Relaxed structures from a DFT study of NbCl5 adsorbed on amorphous HfO2 with 6.7 OH per nm²

They can include metastable forms and reference structures, such as a clean host or a free molecule. Learned potentials proposed many of the starting structures, and made any amorphous part.

A slab (Cl5H14Hf28NbO63), relaxed in r2SCAN+rVV10 with the first 49 atoms held:
111
Lattice="11.0452 0 0 -0.3012 10.8186 0 0 0 34" pbc="T T F"
H 3.936 6.808 5
O 4.146 7.473 5.655
H 0.503 1.544 6.021
H 2.618 3.776 6.006
O 1.034 0.885 6.479
O 1.971 3.436 6.627
H 6.892 8.544 6.691
O 1.544 9.102 6.869
O 9.528 8.735 7.066
Hf 3.057 7.979 7.209
H 4.377 10.627 7.22
O 2.018 6.307 7.3
O 4.565 9.685 7.311
O 6.901 8.257 7.61
Hf -0.088 9.996 7.559
O 10.165 4.413 7.75
Hf 2.333 1.742 7.914
O 4.261 1.958 7.916
Hf 1.026 4.792 7.981
H 6.879 6.044 7.958
O 9.872 0.572 8.287
O 6.962 5.309 8.578
O 7.571 2.533 8.751
Hf 8.725 8.243 8.782
O 1.72 0.124 8.932
Hf 5.617 9.168 9.042
O 1.548 3.061 9.13
Hf 8.717 4.309 9.109
O 3.958 7.954 9.117
Hf 5.618 2.347 9.356
O 9.403 6.454 9.389
O 10.53 9.066 9.431
O 5.564 0.263 9.567
Hf 8.797 1.012 9.78
O 7.66 9.826 9.836
O 0.983 5.385 9.872
O 5.046 4.194 9.951
O 6.887 7.56 9.973
O 9.74 2.813 10.215
Hf 6.206 5.764 10.69
O 1.466 8.172 10.661
Hf 0.733 10.249 10.7
Hf -0.152 6.857 10.828
Hf 0.517 3.438 10.92
O 7.726 4.499 10.956
O 4.279 2.079 11.061
O 6.846 1.814 11.203
Hf 3.387 7.977 11.179
O 5.192 9.052 11.168
O 9.988 0.174 11.235
O 1.011 1.499 11.35
O 4.191 6.138 11.357
O 10.279 5.052 11.602
O 2.81 10.188 11.573
Hf 5.17 0.299 11.672
Hf 7.4 8.731 11.738
Hf 4.02 3.948 11.793
O 9.425 8.122 11.804
O 2.051 4.062 12.142
O 6.83 6.885 12.42
O 6.704 10.453 12.547
Hf 7.435 3.134 12.604
O 5.78 4.341 12.622
O 0.456 9.921 12.725
O 0.405 6.855 12.92
Hf 10.768 1.08 12.976
O 8.831 1.767 13.222
O -0.065 3.166 13.18
O 2.999 8.112 13.26
O 4.465 0.133 13.585
Hf 10.253 5.136 13.588
O 3.813 2.797 13.661
O 8.273 4.733 13.818
H 5.681 5.162 13.8
Hf 10.169 8.623 13.756
Hf 2.257 10.091 13.75
O 7.94 8.724 13.877
O 1.525 1.269 14.078
O 6.457 1.791 14.105
Hf 1.862 3.345 14.072
Hf 7.914 0.203 14.234
O 3.212 5.256 14.153
Hf 7.525 6.703 14.284
O 9.614 10.533 14.325
Hf 1.882 6.838 14.389
O 9.538 6.834 14.62
O 5.764 5.716 14.681
O 0.781 4.993 14.837
O 0.974 8.645 14.863
Hf 4.651 1.612 14.994
O 3.012 10.79 15.637
H 6.444 3.399 15.929
Hf 4.268 5.042 15.851
O 2.942 3.235 16.032
O 5.48 3.386 15.979
O 6.751 10.287 16.007
O 6.905 7.516 16.175
H 6.806 8.49 16.22
O 2.868 6.638 16.252
Cl 8.546 1.878 16.385
H 2.485 10.783 16.44
H 6.205 7.055 16.744
H 2.495 3.013 16.856
H 2.945 7.205 17.023
O 5.167 6.02 17.409
Cl 5.214 1.089 17.65
Nb 7.191 10.814 17.736
Cl 9.252 9.753 17.774
H 5.7 5.556 18.062
Cl 6.192 9.109 18.942
Cl 7.898 1.444 19.53

A slab (Cl5H14Hf28NbO63), relaxed in r2SCAN+rVV10 with the first 49 atoms held:
111
Lattice="11.0452 0 0 -0.3012 10.8186 0 0 0 34" pbc="T T F"
H 3.936 6.808 5
O 4.146 7.473 5.655
H 0.503 1.544 6.021
H 2.618 3.776 6.006
O 1.034 0.885 6.479
O 1.971 3.436 6.627
H 6.892 8.544 6.691
O 1.544 9.102 6.869
O 9.528 8.735 7.066
Hf 3.057 7.979 7.209
H 4.377 10.627 7.22
O 2.018 6.307 7.3
O 4.565 9.685 7.311
O 6.901 8.257 7.61
Hf -0.088 9.996 7.559
O 10.165 4.413 7.75
Hf 2.333 1.742 7.914
O 4.261 1.958 7.916
Hf 1.026 4.792 7.981
H 6.879 6.044 7.958
O 9.872 0.572 8.287
O 6.962 5.309 8.578
O 7.571 2.533 8.751
Hf 8.725 8.243 8.782
O 1.72 0.124 8.932
Hf 5.617 9.168 9.042
O 1.548 3.061 9.13
Hf 8.717 4.309 9.109
O 3.958 7.954 9.117
Hf 5.618 2.347 9.356
O 9.403 6.454 9.389
O 10.53 9.066 9.431
O 5.564 0.263 9.567
Hf 8.797 1.012 9.78
O 7.66 9.826 9.836
O 0.983 5.385 9.872
O 5.046 4.194 9.951
O 6.887 7.56 9.973
O 9.74 2.813 10.215
Hf 6.206 5.764 10.69
O 1.466 8.172 10.661
Hf 0.733 10.249 10.7
Hf -0.152 6.857 10.828
Hf 0.517 3.438 10.92
O 7.726 4.499 10.956
O 4.279 2.079 11.061
O 6.846 1.814 11.203
Hf 3.387 7.977 11.179
O 5.192 9.052 11.168
O 9.959 0.184 11.264
O 0.997 1.494 11.359
O 4.184 6.141 11.359
O 10.286 5.048 11.604
O 2.785 10.19 11.57
Hf 5.143 0.308 11.655
Hf 7.386 8.707 11.746
Hf 4.038 3.945 11.81
O 9.408 8.113 11.824
O 2.06 4.084 12.147
O 6.802 6.873 12.435
O 6.702 10.466 12.498
Hf 7.433 3.159 12.593
O 5.794 4.375 12.616
O 0.436 9.913 12.735
O 0.411 6.856 12.93
Hf 10.754 1.065 12.997
O -0.052 3.153 13.189
O 8.828 1.773 13.322
O 3.008 8.101 13.254
O 4.459 0.099 13.56
O 3.835 2.75 13.611
Hf 10.289 5.149 13.592
O 8.301 4.744 13.817
Hf 10.16 8.622 13.769
Hf 2.252 10.098 13.77
O 7.87 8.715 13.905
O 6.463 1.918 13.987
H 5.607 5.185 13.995
O 1.525 1.214 14.082
Hf 1.897 3.313 14.068
Hf 7.821 0.202 14.17
O 3.248 5.173 14.285
Hf 7.513 6.64 14.295
Hf 1.938 6.823 14.403
O 9.55 10.521 14.374
O 9.526 6.841 14.631
O 0.808 4.986 14.837
O 5.774 5.654 14.875
O 0.978 8.632 14.863
Hf 4.726 1.576 14.965
O 6.432 0.184 15.744
O 3.095 10.803 15.696
O 2.928 3.061 15.959
Hf 4.162 4.971 16.075
O 5.39 3.21 16.228
O 2.965 6.753 16.213
H 6.339 3.347 16.311
H 5.906 10.242 16.291
O 7.215 7.296 16.355
H 2.816 0.01 16.463
H 2.537 2.878 16.821
H 6.475 6.813 16.874
H 2.986 7.297 17.022
H 7.903 7.559 16.975
O 5.374 6.007 17.445
Cl 3.153 4.603 18.472
Cl 3.736 8.042 18.923
Nb 5.166 6.107 19.3
Cl 6.417 4.161 19.622
Cl 6.961 7.492 19.747
Cl 4.122 5.853 21.361

A slab (Cl5H14Hf28NbO63), relaxed in r2SCAN+rVV10 with the first 49 atoms held:
111
Lattice="11.0452 0 0 -0.3012 10.8186 0 0 0 34" pbc="T T F"
H 3.936 6.808 5
O 4.146 7.473 5.655
H 0.503 1.544 6.021
H 2.618 3.776 6.006
O 1.034 0.885 6.479
O 1.971 3.436 6.627
H 6.892 8.544 6.691
O 1.544 9.102 6.869
O 9.528 8.735 7.066
Hf 3.057 7.979 7.209
H 4.377 10.627 7.22
O 2.018 6.307 7.3
O 4.565 9.685 7.311
O 6.901 8.257 7.61
Hf -0.088 9.996 7.559
O 10.165 4.413 7.75
Hf 2.333 1.742 7.914
O 4.261 1.958 7.916
Hf 1.026 4.792 7.981
H 6.879 6.044 7.958
O 9.872 0.572 8.287
O 6.962 5.309 8.578
O 7.571 2.533 8.751
Hf 8.725 8.243 8.782
O 1.72 0.124 8.932
Hf 5.617 9.168 9.042
O 1.548 3.061 9.13
Hf 8.717 4.309 9.109
O 3.958 7.954 9.117
Hf 5.618 2.347 9.356
O 9.403 6.454 9.389
O 10.53 9.066 9.431
O 5.564 0.263 9.567
Hf 8.797 1.012 9.78
O 7.66 9.826 9.836
O 0.983 5.385 9.872
O 5.046 4.194 9.951
O 6.887 7.56 9.973
O 9.74 2.813 10.215
Hf 6.206 5.764 10.69
O 1.466 8.172 10.661
Hf 0.733 10.249 10.7
Hf -0.152 6.857 10.828
Hf 0.517 3.438 10.92
O 7.726 4.499 10.956
O 4.279 2.079 11.061
O 6.846 1.814 11.203
Hf 3.387 7.977 11.179
O 5.192 9.052 11.168
O 9.965 0.183 11.262
O 1.003 1.498 11.352
O 4.188 6.138 11.356
O 10.282 5.052 11.603
O 2.798 10.188 11.576
Hf 5.14 0.296 11.655
Hf 7.392 8.723 11.734
Hf 4.024 3.958 11.78
O 9.417 8.116 11.791
O 2.051 4.107 12.142
O 6.789 6.885 12.443
O 6.681 10.46 12.505
Hf 7.425 3.144 12.616
O 5.776 4.336 12.622
O 0.452 9.918 12.729
O 0.392 6.87 12.936
Hf 10.767 1.073 12.994
O -0.059 3.164 13.185
O 8.834 1.777 13.316
O 3.007 8.098 13.254
O 4.469 0.113 13.579
O 3.805 2.779 13.575
Hf 10.247 5.158 13.589
O 8.272 4.737 13.813
Hf 10.162 8.616 13.75
O 7.929 8.743 13.836
Hf 2.252 10.092 13.778
H 5.665 5.07 14.02
O 1.541 1.236 14.071
O 6.473 1.853 14.117
Hf 1.863 3.357 14.065
Hf 7.875 0.169 14.177
O 3.233 5.182 14.298
Hf 7.468 6.691 14.301
Hf 1.924 6.827 14.411
O 9.6 10.53 14.361
O 9.484 6.845 14.617
O 0.775 5.002 14.833
Hf 4.618 1.654 14.918
O 5.81 5.567 14.89
O 0.987 8.646 14.86
O 3.401 0.025 15.704
O 2.919 3.063 15.935
O 6.665 10.5 15.929
O 6.801 7.769 16.036
Hf 4.17 5.003 16.092
H 6.718 8.757 16.081
O 5.37 3.192 16.228
H 6.321 3.349 16.21
O 2.919 6.747 16.228
H 2.836 0.035 16.483
H 6.187 7.302 16.669
H 7.025 0.008 16.83
H 2.549 2.867 16.805
H 2.935 7.285 17.043
O 5.335 6.14 17.392
Cl 3.241 4.553 18.468
Cl 3.614 8.022 18.946
Nb 5.222 6.215 19.25
Cl 6.591 4.328 19.466
Cl 6.894 7.71 19.707
Cl 4.263 5.829 21.332

A slab (Cl5H14Hf28NbO63), relaxed in r2SCAN+rVV10 with the first 49 atoms held:
111
Lattice="11.0452 0 0 -0.3012 10.8186 0 0 0 34" pbc="T T F"
H 3.936 6.808 5
O 4.146 7.473 5.655
H 0.503 1.544 6.021
H 2.618 3.776 6.006
O 1.034 0.885 6.479
O 1.971 3.436 6.627
H 6.892 8.544 6.691
O 1.544 9.102 6.869
O 9.528 8.735 7.066
Hf 3.057 7.979 7.209
H 4.377 10.627 7.22
O 2.018 6.307 7.3
O 4.565 9.685 7.311
O 6.901 8.257 7.61
Hf -0.088 9.996 7.559
O 10.165 4.413 7.75
Hf 2.333 1.742 7.914
O 4.261 1.958 7.916
Hf 1.026 4.792 7.981
H 6.879 6.044 7.958
O 9.872 0.572 8.287
O 6.962 5.309 8.578
O 7.571 2.533 8.751
Hf 8.725 8.243 8.782
O 1.72 0.124 8.932
Hf 5.617 9.168 9.042
O 1.548 3.061 9.13
Hf 8.717 4.309 9.109
O 3.958 7.954 9.117
Hf 5.618 2.347 9.356
O 9.403 6.454 9.389
O 10.53 9.066 9.431
O 5.564 0.263 9.567
Hf 8.797 1.012 9.78
O 7.66 9.826 9.836
O 0.983 5.385 9.872
O 5.046 4.194 9.951
O 6.887 7.56 9.973
O 9.74 2.813 10.215
Hf 6.206 5.764 10.69
O 1.466 8.172 10.661
Hf 0.733 10.249 10.7
Hf -0.152 6.857 10.828
Hf 0.517 3.438 10.92
O 7.726 4.499 10.956
O 4.279 2.079 11.061
O 6.846 1.814 11.203
Hf 3.387 7.977 11.179
O 5.192 9.052 11.168
O 9.998 0.197 11.241
O 1.044 1.507 11.436
O 4.193 6.153 11.377
O 10.264 5.036 11.588
O 2.802 10.162 11.583
Hf 5.186 0.326 11.673
Hf 4.042 3.943 11.826
O 9.414 8.153 11.806
Hf 7.371 8.654 11.761
O 2.047 4.102 12.125
O 6.82 6.846 12.429
O 6.715 10.438 12.491
Hf 7.411 3.192 12.583
O 5.784 4.343 12.613
O 0.468 9.975 12.748
O 0.405 6.854 12.872
Hf 10.708 1.09 12.972
O -0.034 3.161 13.214
O 8.819 1.765 13.28
O 3.03 8.093 13.274
O 4.436 0.13 13.593
O 3.764 2.726 13.649
Hf 10.22 5.144 13.571
Hf 10.14 8.633 13.743
Hf 2.315 9.972 13.712
H 4.979 6.5 13.81
O 6.465 1.853 13.928
O 8.264 4.712 13.867
O 7.88 8.718 13.948
Hf 1.911 3.48 14.087
O 3.18 5.266 14.105
Hf 7.84 0.161 14.164
O 1.444 1.258 14.317
Hf 7.51 6.643 14.432
Hf 1.828 6.81 14.397
O 9.573 10.543 14.357
O 9.571 6.859 14.556
O 5.396 6.477 14.686
O 0.742 5.045 14.83
O 0.966 8.642 14.805
Hf 4.815 1.614 14.989
H 1.25 1.087 15.267
O 6.454 0.125 15.682
O 5.587 3.571 15.696
H 6.542 3.694 15.673
O 2.909 10.697 15.772
Hf 4.291 5.173 15.88
O 2.925 3.479 16.015
O 2.746 6.627 16.244
O 7.407 6.38 16.35
H 5.959 10.283 16.362
H 2.54 3.141 16.836
H 6.742 6.257 17.039
H 2.646 7.193 17.018
Cl 1.086 1.255 17.391
Cl 4.627 1.56 17.62
Nb 2.653 10.495 17.612
O 4.934 5.682 17.65
Cl 4.496 8.983 17.782
Cl 1.138 8.772 17.896
H 4.735 6.324 18.333
Cl 2.989 0.185 19.902
